Relaxed point defects in Mg3Si2Te6 (P-31c)

Each is one defect in a periodic cell, named by the atoms that it adds and removes. Nearby atoms may have rearranged, and its site needn't be the most stable one. Unless it was free, the lattice is the bulk crystal's, which may come from another functional.

One interstitial Si atom (Mg18Si13Te36, charge -4), loosely relaxed in r2SCAN:
67
Lattice="10.6899 6.1718 0 0 12.3436 0 0 0 14.6645" pbc="T T T"
Mg 3.696 14.46 0.045
Mg 0.033 8.136 0.093
Mg 7.129 8.233 0.116
Si 7.124 12.32 1.111
Si 10.602 18.405 1.406
Te 9.531 12.227 1.816
Te 2.343 4.163 1.886
Te 5.91 10.268 1.852
Te 5.912 14.381 1.869
Te 9.408 16.243 1.925
Te 5.943 6.074 1.974
Te 2.443 8.257 1.975
Te 2.402 12.232 1.956
Te 9.286 8.07 2.192
Si 3.567 6.162 2.906
Mg 0.049 3.956 3.594
Mg 3.502 10.301 3.67
Mg 7.14 16.438 3.657
Te 0.997 6.048 5.415
Si 3.585 6.179 5.383
Te 4.829 8.481 5.407
Te 1.17 10.187 5.445
Te 1.178 2.03 5.531
Te 4.917 3.949 5.463
Te 8.261 6.053 5.512
Te 8.392 10.241 5.546
Te 4.727 12.354 5.509
Te 8.329 14.401 5.556
Si 7.135 12.304 6.227
Si 10.673 18.431 6.173
Mg 7.091 8.194 7.173
Mg 3.497 10.27 7.321
Mg 3.572 14.347 7.283
Mg 10.689 14.325 7.271
Mg 0.038 4.066 7.408
Mg 7.151 16.449 7.417
Si 3.6 6.22 7.832
Si 0.024 12.287 8.493
Si 7.158 12.315 8.559
Te 2.544 4.179 8.838
Te 5.906 6.242 8.943
Te 2.346 8.167 8.928
Te 9.295 8.152 9.014
Te 2.454 12.27 9.109
Te 5.955 10.196 9.16
Te 9.588 12.308 9.224
Te 5.898 14.412 9.17
Te 9.556 16.33 9.187
Mg 3.721 2.238 11.14
Mg 0.141 8.186 11.105
Mg 7.056 8.168 11.083
Te 1.081 2.665 11.416
Te 8.353 10.203 12.838
Te 4.666 12.374 12.839
Te 4.815 4.158 12.911
Te 1.22 6.287 12.927
Te 8.359 14.406 12.851
Te 8.324 6.222 13
Te 4.851 8.237 12.964
Te 1.152 10.246 13.032
Si 7.112 12.304 13.445
Si 0.055 0.106 13.776
Si 1.265 2.049 13.814
Si 3.587 6.181 14.122
Mg 3.61 10.263 14.629
Mg 10.676 10.361 14.569
Mg 7.084 16.405 14.636

One interstitial Si atom (Mg18Si13Te36, charge +1, atomic moments summing to 0.4 μB), loosely relaxed in r2SCAN:
67
Lattice="10.6899 6.1718 0 0 12.3436 0 0 0 14.6645" pbc="T T T"
Mg 0.004 8.235 0.034
Mg 7.129 8.229 0.004
Si 10.654 6.177 1.133
Si 7.145 12.25 1.148
Si 3.582 6.162 1.184
Te 6.011 6.13 1.817
Te 2.351 8.248 1.841
Te 9.49 8.288 1.825
Te 5.876 10.205 1.813
Te 2.401 12.263 1.787
Te 9.561 12.291 1.825
Te 5.977 14.399 1.831
Te 9.415 16.429 1.768
Te 2.383 4.044 1.853
Mg 0 4.135 3.675
Mg 7.179 4.147 3.681
Mg 3.531 10.208 3.656
Si 4.004 14.264 3.757
Te 4.764 4.051 5.388
Te 1.209 2.1 5.514
Te 1.139 6.174 5.532
Te 8.264 6.179 5.49
Te 1.241 10.243 5.515
Te 8.395 10.265 5.486
Te 4.743 12.3 5.472
Te 8.362 14.488 5.511
Te 4.721 8.382 5.578
Si 7.199 12.37 6.147
Si 3.562 6.232 6.21
Si 10.688 18.493 6.164
Mg 0.02 8.212 7.34
Mg 7.122 8.235 7.283
Mg 3.558 2.079 7.367
Mg 0.004 4.167 7.411
Mg 7.155 16.453 7.376
Mg 3.446 10.188 7.488
Si 3.551 6.208 8.529
Si 10.677 6.189 8.497
Si 7.123 12.363 8.485
Te 9.44 8.28 9.145
Te 5.924 10.249 9.121
Te 5.881 14.447 9.147
Te 2.368 4.079 9.175
Te 5.988 6.189 9.162
Te 2.416 12.36 9.16
Te 9.526 12.353 9.201
Te 9.493 16.414 9.162
Te 2.286 8.253 9.295
Mg 3.555 2.072 10.991
Mg 7.095 8.243 10.953
Mg 10.642 14.407 11.032
Te 1.203 2.093 12.806
Te 4.758 4.058 12.832
Te 8.265 6.244 12.774
Te 4.781 8.235 12.834
Te 1.19 10.235 12.803
Te 8.299 10.241 12.788
Te 4.68 12.374 12.826
Te 1.113 6.196 12.863
Te 8.331 14.44 12.863
Si 3.542 6.153 13.512
Si 7.105 12.334 13.481
Si 10.681 18.507 13.471
Mg 7.145 4.238 14.526
Mg 3.529 2.051 14.621
Mg 3.555 10.239 14.583
Mg 10.635 10.255 14.582

One interstitial Si atom (Mg18Si13Te36, charge -1, atomic moments summing to 0.4 μB), loosely relaxed in r2SCAN:
67
Lattice="10.6899 6.1718 0 0 12.3436 0 0 0 14.6645" pbc="T T T"
Mg 7.162 8.296 0.023
Mg 0.037 8.369 0.042
Si 3.638 6.248 1.118
Si 7.139 12.388 1.087
Te 2.713 12.318 1.569
Si 0.125 0.187 1.691
Te 5.97 14.52 1.75
Te 2.394 4.189 1.781
Te 6.041 6.184 1.821
Te 2.418 8.342 1.787
Te 9.498 8.548 1.767
Te 5.938 10.298 1.792
Te 9.566 12.454 1.754
Te 9.469 16.501 1.868
Mg 10.645 10.514 3.573
Mg 7.137 16.393 3.645
Mg 3.341 10.424 3.685
Si 0.835 12.684 4.086
Te 1.302 2.529 5.242
Te 4.794 4.056 5.536
Te 4.727 8.21 5.496
Te 8.309 10.212 5.45
Te 4.607 12.287 5.506
Te 8.083 5.941 5.559
Te 1.08 6.112 5.649
Te 1.196 9.742 5.64
Te 8.238 14.362 5.562
Si 10.55 18.02 5.959
Si 3.535 6.118 6.232
Si 7.044 12.251 6.171
Mg 3.502 2.07 7.214
Mg 7.063 8.135 7.247
Mg 3.527 10.172 7.389
Mg 10.568 10.26 7.378
Mg 7.05 16.347 7.438
Mg 10.588 14.211 7.486
Si 10.687 18.405 8.279
Si 7.059 12.267 8.504
Si 3.55 6.125 8.572
Te 9.428 8.133 8.988
Te 2.381 12.344 9.03
Te 5.914 10.125 9.146
Te 2.318 3.999 9.16
Te 5.972 6.112 9.234
Te 5.805 14.351 9.159
Te 9.47 16.37 9.189
Te 2.336 8.201 9.288
Te 9.454 12.246 9.278
Mg 3.49 2.047 11.002
Mg 7.217 8.185 10.991
Mg 0.017 8.314 11.059
Te 4.82 4.129 12.742
Te 4.743 12.419 12.749
Te 1.178 6.286 12.833
Te 4.86 8.3 12.778
Te 8.37 10.274 12.767
Te 8.379 14.499 12.816
Te 1.247 2.115 12.889
Te 8.362 6.282 12.931
Te 1.179 10.345 12.897
Si 7.159 12.375 13.413
Si 3.62 6.221 13.451
Si 0.047 0.077 13.877
Mg 3.636 10.255 14.492
Mg 3.63 2.205 14.614
Mg 0.075 4.217 14.571
Mg 7.183 4.209 14.603

One interstitial Si atom (Mg18Si13Te36, charge -3, atomic moments summing to 0.5 μB), loosely relaxed in r2SCAN:
67
Lattice="10.6899 6.1718 0 0 12.3436 0 0 0 14.6645" pbc="T T T"
Mg 7.216 8.307 0.058
Mg 10.687 14.572 0.081
Si 3.635 6.306 1.145
Si 7.134 12.392 1.053
Te 2.85 12.517 1.414
Te 9.568 12.426 1.722
Te 5.973 14.542 1.681
Si 0.237 0.161 1.825
Te 2.417 4.223 1.781
Te 6.037 6.193 1.843
Te 2.392 8.41 1.81
Te 9.557 8.525 1.793
Te 5.956 10.303 1.768
Te 9.386 16.464 1.896
Mg 10.642 10.482 3.583
Mg 7.134 16.348 3.645
Mg 3.102 10.657 3.669
Si 1.144 12.516 4.138
Te 1.28 2.492 5.259
Te 8.084 5.943 5.545
Te 4.682 8.206 5.475
Te 8.286 10.209 5.459
Te 4.582 12.283 5.487
Te 4.801 4.046 5.553
Te 8.238 14.329 5.581
Te 1.063 6.074 5.668
Te 1.065 9.635 5.732
Si 10.56 18.019 5.91
Si 3.525 6.108 6.233
Si 7.013 12.245 6.194
Mg 3.447 2.055 7.175
Mg 7.032 8.121 7.217
Mg 3.467 10.163 7.34
Mg 10.559 10.208 7.366
Mg 7.075 16.355 7.438
Mg 10.526 14.186 7.571
Si 10.654 18.372 8.239
Si 7.053 12.246 8.519
Si 3.542 6.116 8.571
Te 9.399 8.108 8.972
Te 2.351 12.325 9.013
Te 5.902 10.101 9.13
Te 5.789 14.346 9.13
Te 2.311 3.99 9.168
Te 5.963 6.113 9.242
Te 2.345 8.191 9.313
Te 9.448 12.209 9.312
Te 9.429 16.38 9.267
Mg 3.51 2.062 10.994
Mg 7.219 8.171 11.011
Mg 0.04 8.316 11.085
Te 4.795 12.366 12.61
Te 4.859 4.185 12.715
Te 1.233 2.13 12.802
Te 4.875 8.323 12.813
Te 8.401 10.271 12.755
Te 8.376 14.504 12.788
Te 1.19 6.293 12.851
Te 1.179 10.332 12.92
Te 8.391 6.302 12.959
Si 7.169 12.374 13.38
Si 3.627 6.254 13.477
Si 0.099 0.088 13.979
Mg 3.636 2.278 14.483
Mg 3.637 10.316 14.501
Mg 0.106 4.178 14.575
Mg 7.224 4.229 14.613

One interstitial Te atom (Mg18Si12Te37, charge +2), loosely relaxed in r2SCAN:
67
Lattice="10.6899 6.1718 0 0 12.3436 0 0 0 14.6645" pbc="T T T"
Mg 0.011 8.232 0.024
Mg 7.141 8.235 0.049
Si 10.598 6.184 1.13
Si 3.669 6.285 1.13
Si 7.146 12.241 1.138
Te 6.058 6.085 1.819
Te 2.383 8.305 1.84
Te 9.545 8.329 1.842
Te 5.798 10.256 1.817
Te 9.552 12.249 1.838
Te 9.405 16.417 1.79
Te 2.083 4.477 1.921
Te 2.243 11.809 1.862
Te 6.45 14.592 1.893
Te 3.607 14.413 2.209
Mg 7.273 4.209 3.909
Mg 3.572 10.146 3.891
Mg 10.551 10.321 3.898
Te 1.211 2.099 5.52
Te 4.816 4.078 5.525
Te 8.289 6.243 5.548
Te 4.696 12.338 5.507
Te 1.116 6.209 5.567
Te 4.797 8.223 5.562
Te 1.194 10.209 5.569
Te 8.282 10.235 5.554
Te 8.373 14.438 5.595
Si 3.547 6.139 6.209
Si 0.021 12.332 6.208
Si 7.112 12.352 6.21
Mg 3.57 14.392 7.32
Mg 0 8.219 7.423
Mg 7.114 8.224 7.396
Mg 3.546 10.249 7.401
Mg 10.668 10.301 7.397
Mg 7.156 16.473 7.41
Si 0.011 0.015 8.538
Si 3.568 6.162 8.541
Si 7.115 12.353 8.54
Te 2.34 4.06 9.167
Te 5.991 6.142 9.209
Te 2.357 8.248 9.23
Te 9.473 8.279 9.189
Te 5.896 10.25 9.183
Te 2.435 12.317 9.187
Te 9.528 12.308 9.235
Te 5.904 14.456 9.18
Te 9.482 16.44 9.214
Mg 7.117 8.243 10.919
Mg 3.56 14.392 10.855
Mg 10.679 14.386 10.954
Te 1.142 2.115 12.72
Te 4.814 4.094 12.724
Te 4.726 12.291 12.708
Te 1.135 6.218 12.846
Te 8.278 6.26 12.794
Te 4.825 8.222 12.808
Te 1.186 10.223 12.791
Te 8.286 10.228 12.8
Te 8.369 14.425 12.828
Si 3.565 6.154 13.465
Si 0.003 12.329 13.459
Si 7.125 12.343 13.468
Mg 3.543 14.382 14.148
Mg 7.171 4.211 14.457
Mg 3.591 10.215 14.47
Mg 10.616 10.268 14.509

One interstitial Te atom (Mg18Si12Te37, charge +4), relaxed in r2SCAN:
67
Lattice="10.6899 6.1718 0 0 12.3436 0 0 0 14.6645" pbc="T T T"
Si 3.651 6.22 1.133
Si 10.635 6.252 1.139
Si 7.128 12.256 1.144
Te 2.331 4.113 1.783
Te 6.053 6.15 1.797
Te 2.362 8.264 1.793
Te 9.454 8.331 1.835
Te 5.887 10.204 1.82
Te 2.434 12.262 1.805
Te 9.537 12.348 1.811
Te 5.968 14.466 1.795
Te 9.488 16.452 1.757
Mg 10.559 10.355 3.65
Te 3.592 14.394 3.64
Mg 7.283 16.54 3.638
Mg 3.56 10.116 3.662
Te 1.168 2.1 5.523
Te 4.826 4.102 5.483
Te 1.068 6.164 5.463
Te 8.281 6.154 5.513
Te 4.745 8.24 5.529
Te 1.264 10.192 5.495
Te 8.326 10.249 5.482
Te 4.714 12.298 5.487
Te 8.348 14.493 5.49
Si 7.198 12.38 6.149
Si 3.459 6.179 6.155
Si 0.012 12.237 6.167
Mg 7.122 8.201 7.312
Mg 10.677 14.385 7.367
Mg 3.425 10.107 7.5
Mg 10.614 10.447 7.457
Mg 3.549 14.374 7.477
Mg 7.31 16.415 7.484
Si 3.564 6.109 8.5
Si 0.045 12.362 8.508
Si 7.079 12.356 8.493
Te 5.989 6.12 9.135
Te 9.479 8.282 9.106
Te 5.892 10.227 9.099
Te 2.316 4.046 9.169
Te 2.301 8.155 9.221
Te 2.453 12.295 9.193
Te 9.475 12.384 9.222
Te 5.904 14.459 9.17
Te 9.566 16.423 9.22
Mg 7.122 8.237 10.896
Mg 3.557 2.055 10.979
Mg 10.686 14.402 11.068
Te 8.349 6.26 12.733
Te 4.8 8.193 12.747
Te 8.261 10.274 12.738
Te 1.209 2.148 12.794
Te 4.818 4.078 12.761
Te 1.268 10.26 12.83
Te 4.686 12.342 12.799
Te 1.118 6.178 12.856
Te 8.319 14.474 12.859
Si 3.556 6.126 13.454
Si 0.062 12.368 13.463
Si 7.094 12.366 13.469
Mg 3.576 2.088 14.475
Mg 7.2 4.32 14.463
Mg 3.689 10.157 14.498
Mg 10.504 10.269 14.504
Mg 0.013 8.247 14.644
Mg 7.13 8.238 14.592

One interstitial Te atom (Mg18Si12Te37, charge -2), relaxed in r2SCAN:
67
Lattice="10.6899 6.1718 0 0 12.3436 0 0 0 14.6645" pbc="T T T"
Mg 7.219 8.271 0.074
Mg 10.688 14.433 0.05
Te 2.813 12.379 1.036
Si 7.15 12.333 1.096
Si 3.611 6.198 1.16
Si 0.22 12.389 1.309
Te 2.404 8.341 1.748
Te 9.453 16.457 1.737
Te 2.392 4.096 1.796
Te 6.027 6.149 1.826
Te 9.607 8.362 1.777
Te 5.945 10.245 1.793
Te 9.581 12.302 1.787
Te 5.987 14.479 1.764
Te 1.379 12.394 3.735
Mg 7.178 16.415 3.668
Mg 0.056 4.102 3.752
Mg 3.165 10.159 3.911
Te 4.756 4.101 5.526
Te 8.242 6.088 5.479
Te 4.719 8.25 5.529
Te 4.563 12.325 5.475
Te 1.065 6.214 5.59
Te 8.311 10.309 5.556
Te 8.237 14.4 5.572
Te 0.936 2.518 5.941
Te 1.064 9.788 5.933
Si 0.059 12.218 5.951
Si 3.488 6.164 6.244
Si 6.978 12.324 6.188
Mg 7.124 8.211 7.226
Mg 3.435 2.104 7.259
Mg 7.106 4.124 7.355
Mg 3.475 10.223 7.439
Mg 10.517 10.498 7.605
Mg 10.529 14.266 7.629
Si 10.655 6.162 8.323
Si 6.983 12.348 8.518
Si 3.536 6.175 8.587
Te 9.366 8.209 9.11
Te 5.889 10.183 9.144
Te 2.357 12.348 9.134
Te 5.782 14.465 9.133
Te 5.982 6.188 9.153
Te 9.395 16.485 9.245
Te 2.324 4.106 9.292
Te 2.36 8.228 9.383
Te 9.364 12.339 9.394
Mg 3.516 2.033 10.959
Mg 7.206 8.165 10.973
Mg 10.659 14.521 11.035
Te 4.839 12.312 12.553
Te 1.153 2.132 12.684
Te 4.862 4.133 12.703
Te 1.165 6.233 12.839
Te 4.889 8.208 12.794
Te 1.194 10.24 12.803
Te 8.378 10.219 12.791
Te 8.381 14.458 12.83
Te 8.306 6.235 12.887
Si 7.166 12.332 13.416
Si 3.596 6.169 13.483
Si 0.044 12.361 13.596
Mg 3.634 2.268 14.422
Mg 3.718 10.16 14.402
Mg 0.065 4.125 14.589
Mg 7.172 4.149 14.606

One interstitial Te atom (Mg18Si12Te37, charge -4), loosely relaxed in r2SCAN:
67
Lattice="10.6899 6.1718 0 0 12.3436 0 0 0 14.6645" pbc="T T T"
Mg 7.168 8.303 0.085
Mg 3.505 14.354 0.075
Si 3.582 6.167 1.136
Te 8.66 15.167 1.057
Si 7.296 12.751 1.168
Si 10.461 18.057 1.154
Te 9.594 8.132 1.603
Te 6.042 6.082 1.7
Te 5.93 10.333 1.671
Te 2.282 12.214 1.705
Te 2.347 4.091 1.814
Te 2.395 8.286 1.833
Te 9.624 11.946 1.929
Te 5.437 14.112 2.255
Mg 7.032 16.232 3.359
Mg 3.662 10.354 3.545
Mg 10.484 9.94 3.648
Te 9.765 17.089 3.603
Te 1.077 1.983 5.432
Te 8.323 14.435 5.425
Te 4.777 4.032 5.463
Te 1.153 6.064 5.467
Te 4.737 8.25 5.575
Te 8.277 10.169 5.589
Te 4.71 12.164 5.617
Te 1.612 10.199 5.807
Si 10.461 18.303 5.838
Te 7.901 6.389 5.961
Si 3.565 6.129 6.181
Si 7.143 12.322 6.171
Mg 3.479 14.325 7.148
Mg 0.06 8.204 7.169
Mg 10.665 10.187 7.306
Mg 7.095 4.106 7.365
Mg 7.06 8.336 7.62
Mg 3.681 10.246 7.6
Si 10.647 6.152 8.244
Si 3.576 6.13 8.515
Si 7.164 12.363 8.491
Te 5.789 14.41 9.017
Te 2.368 4.001 9.078
Te 9.598 12.316 9.087
Te 2.37 12.399 9.099
Te 9.516 16.356 9.068
Te 2.313 8.187 9.197
Te 9.557 8.248 9.228
Te 5.911 6.107 9.393
Te 5.926 10.323 9.372
Mg 3.544 14.352 10.931
Mg 7.19 8.286 11.02
Mg 10.682 14.418 10.965
Te 8.097 14.438 12.152
Te 1.318 10.316 12.606
Te 1.335 2.19 12.723
Te 8.388 6.345 12.676
Te 4.683 4.054 12.798
Te 1.099 6.229 12.83
Te 4.802 8.267 12.825
Te 8.312 10.32 12.843
Te 4.723 12.435 12.845
Si 3.544 6.193 13.472
Si 0.127 12.404 13.545
Si 7.175 12.507 13.462
Mg 7.124 4.351 14.102
Mg 0.348 8.441 14.51
Mg 0.018 4.017 14.572
Mg 3.613 10.335 14.61

One interstitial Te atom (Mg18Si12Te37, charge +1, atomic moments summing to 0.6 μB), loosely relaxed in r2SCAN:
67
Lattice="10.6899 6.1718 0 0 12.3436 0 0 0 14.6645" pbc="T T T"
Mg 0.005 8.248 0.046
Mg 7.085 8.303 0.053
Si 3.612 6.246 1.126
Si 10.499 6.213 1.101
Si 7.164 12.358 1.178
Te 9.301 16.445 1.717
Te 2.204 4.298 1.777
Te 6.029 6.147 1.78
Te 2.413 8.298 1.841
Te 9.487 8.358 1.835
Te 5.763 10.365 1.812
Te 9.583 12.252 1.817
Te 6.438 14.707 1.824
Te 2.032 11.718 1.941
Te 3.731 13.884 2.287
Mg 7.243 4.224 3.845
Mg 10.685 10.316 3.779
Mg 3.604 10.111 3.872
Te 1.229 2.077 5.524
Te 4.83 4.054 5.511
Te 1.153 6.175 5.538
Te 8.358 10.237 5.522
Te 8.302 6.203 5.55
Te 4.821 8.206 5.578
Te 1.22 10.19 5.605
Te 4.718 12.251 5.587
Te 8.367 14.431 5.576
Si 3.576 6.115 6.205
Si 0.035 12.316 6.215
Si 7.149 12.323 6.212
Mg 3.584 14.361 7.318
Mg 0.013 4.114 7.375
Mg 7.157 8.228 7.372
Mg 3.567 10.215 7.438
Mg 10.687 14.368 7.397
Mg 7.146 16.45 7.405
Si 3.591 6.141 8.535
Si 0.02 12.343 8.545
Si 7.148 12.339 8.541
Te 2.368 4.035 9.158
Te 6.009 6.15 9.208
Te 2.358 8.218 9.215
Te 9.491 8.273 9.183
Te 5.929 10.237 9.191
Te 2.441 12.307 9.208
Te 9.56 12.301 9.228
Te 5.904 14.424 9.181
Te 9.485 16.42 9.208
Mg 7.128 8.279 10.941
Mg 3.552 14.371 10.916
Mg 10.68 14.393 10.969
Te 1.148 2.138 12.736
Te 4.777 4.141 12.701
Te 1.124 6.251 12.834
Te 8.245 6.308 12.764
Te 4.798 8.295 12.798
Te 1.157 10.255 12.796
Te 8.265 10.276 12.823
Te 4.673 12.393 12.819
Te 8.365 14.447 12.809
Si 10.661 6.199 13.44
Si 3.557 6.214 13.459
Si 7.101 12.392 13.505
Mg 3.504 2.214 14.33
Mg 7.126 4.257 14.398
Mg 3.538 10.271 14.524
Mg 10.62 10.306 14.533

One interstitial Te atom (Mg18Si12Te37, charge +3, atomic moments summing to 0.6 μB), relaxed in r2SCAN:
67
Lattice="10.6899 6.1718 0 0 12.3436 0 0 0 14.6645" pbc="T T T"
Si 3.596 6.286 1.058
Si 10.612 6.275 1.148
Si 7.102 12.323 1.16
Te 2.219 4.246 1.631
Te 5.999 6.171 1.773
Te 2.368 8.355 1.752
Te 9.45 8.362 1.841
Te 5.883 10.245 1.819
Te 2.408 12.277 1.817
Te 9.51 12.395 1.823
Te 5.907 14.504 1.801
Te 9.448 16.477 1.761
Mg 7.229 4.178 3.638
Mg 10.606 10.377 3.624
Te 3.485 14.336 3.641
Mg 3.606 10.146 3.691
Te 1.173 2.047 5.531
Te 4.822 4.029 5.473
Te 1.098 6.132 5.47
Te 8.279 6.102 5.522
Te 4.774 8.188 5.504
Te 1.279 10.151 5.486
Te 8.393 10.206 5.521
Te 8.318 14.43 5.51
Te 4.752 12.116 5.661
Si 3.503 6.125 6.139
Si 0.017 12.183 6.164
Si 7.206 12.295 6.219
Mg 7.124 8.173 7.312
Mg 10.67 14.354 7.345
Mg 3.524 10.105 7.478
Mg 10.636 10.436 7.47
Mg 3.595 14.279 7.455
Mg 7.271 16.365 7.472
Si 3.582 6.084 8.481
Si 0.059 12.327 8.502
Si 7.137 12.309 8.55
Te 2.348 4.001 9.129
Te 6.002 6.095 9.134
Te 9.495 8.246 9.099
Te 2.322 8.147 9.165
Te 5.942 10.182 9.163
Te 2.452 12.258 9.226
Te 5.919 14.405 9.195
Te 9.557 16.398 9.202
Te 9.53 12.362 9.276
Mg 7.177 8.224 10.912
Mg 3.545 2.056 10.979
Mg 0.023 8.276 11.043
Te 4.793 4.127 12.725
Te 4.812 8.258 12.689
Te 1.196 2.169 12.784
Te 1.11 6.25 12.799
Te 8.332 6.272 12.754
Te 1.25 10.292 12.831
Te 8.267 10.302 12.78
Te 4.672 12.41 12.842
Te 8.307 14.506 12.85
Si 3.554 6.204 13.393
Si 0.049 0.054 13.473
Si 7.091 12.402 13.486
Mg 3.544 2.19 14.507
Mg 7.149 4.316 14.475
Mg 3.701 10.193 14.478
Mg 10.543 10.357 14.507
Mg 7.111 8.262 14.608
Mg 10.681 14.45 14.644

One interstitial Te atom (Mg18Si12Te37, charge -1, atomic moments summing to 0.6 μB), relaxed in r2SCAN:
67
Lattice="10.6899 6.1718 0 0 12.3436 0 0 0 14.6645" pbc="T T T"
Mg 10.632 14.433 0.041
Mg 7.154 8.271 0.08
Te 2.771 12.467 0.913
Si 3.574 6.227 1.149
Si 7.095 12.354 1.136
Si 0.115 12.39 1.253
Te 9.39 16.456 1.731
Te 2.342 4.135 1.798
Te 5.984 6.162 1.823
Te 2.341 8.341 1.781
Te 9.556 8.358 1.799
Te 5.887 10.259 1.848
Te 9.53 12.307 1.809
Te 5.938 14.502 1.801
Te 1.548 12.33 3.502
Mg 10.684 10.285 3.735
Mg 7.172 16.423 3.672
Mg 3.345 10.108 3.876
Te 4.799 4.077 5.534
Te 8.282 6.097 5.462
Te 4.772 8.217 5.546
Te 4.639 12.31 5.513
Te 1.101 6.171 5.583
Te 8.339 10.283 5.575
Te 8.284 14.405 5.576
Te 1.022 2.418 5.854
Te 1.166 9.89 5.877
Si 0.082 12.268 5.988
Si 3.529 6.135 6.24
Si 7.047 12.325 6.222
Mg 3.513 2.062 7.295
Mg 7.156 8.19 7.263
Mg 7.133 16.454 7.369
Mg 3.551 10.225 7.458
Mg 10.552 10.413 7.585
Mg 10.579 14.281 7.563
Si 10.679 18.491 8.363
Si 3.557 6.161 8.579
Si 7.04 12.342 8.552
Te 9.4 8.198 9.135
Te 2.344 4.075 9.248
Te 5.999 6.176 9.161
Te 5.92 10.183 9.172
Te 2.385 12.334 9.156
Te 5.823 14.445 9.18
Te 9.428 16.455 9.223
Te 2.361 8.219 9.335
Te 9.433 12.326 9.368
Mg 3.49 2.026 10.979
Mg 7.199 8.185 10.981
Mg 10.657 14.498 11.034
Te 1.102 2.15 12.679
Te 4.831 4.176 12.67
Te 4.753 12.335 12.65
Te 1.123 6.237 12.837
Te 4.835 8.242 12.779
Te 1.156 10.24 12.814
Te 8.317 10.232 12.829
Te 8.328 14.454 12.828
Te 8.251 6.24 12.869
Si 3.554 6.202 13.473
Si 10.677 6.198 13.548
Si 7.112 12.345 13.457
Mg 3.633 2.425 14.468
Mg 3.678 10.106 14.487
Mg 0.009 4.132 14.594
Mg 7.118 4.152 14.597

One interstitial Te atom (Mg18Si12Te37, charge -3, atomic moments summing to 0.5 μB), relaxed in r2SCAN:
67
Lattice="10.6899 6.1718 0 0 12.3436 0 0 0 14.6645" pbc="T T T"
Mg 7.235 8.281 0.087
Mg 10.62 14.481 0.082
Te 2.862 12.476 1.028
Si 7.118 12.344 1.08
Si 3.601 6.223 1.172
Si 0.237 12.378 1.312
Te 5.943 14.481 1.735
Te 2.379 4.117 1.788
Te 6.015 6.154 1.839
Te 2.376 8.364 1.755
Te 9.617 8.387 1.76
Te 5.943 10.244 1.784
Te 9.556 12.313 1.762
Te 9.352 16.426 1.783
Mg 0.024 4.105 3.719
Mg 7.174 16.377 3.662
Te 1.429 12.338 3.759
Mg 3.12 10.093 3.948
Te 4.772 4.079 5.535
Te 8.278 6.056 5.498
Te 4.738 8.229 5.523
Te 4.535 12.311 5.468
Te 1.072 6.204 5.581
Te 8.312 10.308 5.561
Te 8.248 14.375 5.582
Te 0.93 2.532 5.911
Te 1.079 9.755 5.99
Si 0.112 12.205 5.955
Si 3.497 6.149 6.231
Si 6.961 12.315 6.202
Mg 3.414 2.086 7.241
Mg 7.16 8.187 7.21
Mg 3.491 10.223 7.447
Mg 7.136 16.452 7.359
Mg 10.518 10.491 7.596
Mg 10.528 14.233 7.648
Si 10.673 18.489 8.327
Si 6.998 12.333 8.526
Si 3.549 6.17 8.572
Te 5.993 6.181 9.148
Te 9.378 8.199 9.109
Te 5.91 10.154 9.132
Te 2.373 12.346 9.146
Te 5.789 14.457 9.122
Te 2.331 4.105 9.283
Te 9.411 16.471 9.267
Te 2.386 8.217 9.396
Te 9.383 12.326 9.417
Mg 3.532 2.049 10.956
Mg 7.211 8.156 10.986
Mg 10.682 14.516 11.055
Te 4.839 12.282 12.476
Te 1.15 2.164 12.613
Te 4.871 4.171 12.693
Te 4.882 8.238 12.812
Te 1.177 10.25 12.827
Te 8.371 10.236 12.776
Te 8.35 14.47 12.805
Te 1.155 6.26 12.864
Te 8.304 6.251 12.893
Si 7.14 12.34 13.399
Si 3.591 6.2 13.497
Si 0.061 0.058 13.602
Mg 3.612 2.318 14.377
Mg 3.71 10.217 14.432
Mg 0.054 4.119 14.574
Mg 7.169 4.147 14.624

Mg in place of one Si atom (Mg19Si11Te36, charge +2), relaxed in r2SCAN:
66
Lattice="10.6899 6.1718 0 0 12.3436 0 0 0 14.6645" pbc="T T T"
Mg 3.551 2.068 0
Mg 3.738 10.299 0.026
Mg 10.66 14.371 0.033
Mg 7.231 8.283 0.138
Si 3.54 6.186 1.173
Si 7.106 12.359 1.179
Te 2.286 4.071 1.806
Te 5.983 6.066 1.814
Te 9.622 8.203 1.762
Te 2.333 8.302 1.839
Te 2.567 12.236 1.835
Te 9.255 16.257 1.758
Te 6.033 10.195 1.902
Te 9.516 12.36 1.915
Te 5.759 14.363 1.948
Mg 0.053 12.226 3.137
Mg 10.541 10.182 3.641
Mg 3.7 10.368 3.658
Mg 7.122 16.403 3.727
Te 1.121 6.153 5.444
Te 8.313 6.218 5.415
Te 1.17 10.295 5.389
Te 1.213 2.078 5.479
Te 4.804 4.093 5.51
Te 4.747 8.285 5.476
Te 8.346 10.257 5.545
Te 4.713 12.356 5.541
Te 8.31 14.456 5.561
Si 3.534 6.173 6.136
Si 7.125 12.341 6.224
Si -0.001 0.008 6.254
Mg 3.595 2.075 7.318
Mg 7.087 8.262 7.293
Mg 3.601 10.283 7.343
Mg 10.682 14.345 7.28
Mg 7.101 4.115 7.382
Mg 10.689 10.324 7.356
Si 3.56 6.194 8.473
Si 0.004 0.011 8.577
Si 7.134 12.361 8.551
Te 2.364 4.074 9.139
Te 5.991 6.208 9.138
Te 2.31 8.288 9.114
Te 9.496 16.397 9.147
Te 9.438 8.273 9.159
Te 5.91 10.259 9.19
Te 2.44 12.333 9.169
Te 9.556 12.329 9.209
Te 5.909 14.455 9.203
Mg 3.602 14.392 10.939
Mg 10.678 14.382 10.95
Mg 7.097 8.293 10.959
Te 1.215 2.128 12.755
Te 4.743 4.068 12.82
Te 1.133 6.234 12.834
Te 8.267 6.239 12.831
Te 4.706 12.376 12.838
Te 8.344 14.453 12.83
Te 4.835 8.257 12.887
Te 1.24 10.269 12.867
Te 8.334 10.259 12.856
Si 0.013 0.022 12.997
Si 3.56 6.179 13.505
Si 7.125 12.361 13.507
Mg 7.071 4.113 14.564
Mg 10.659 10.339 14.648
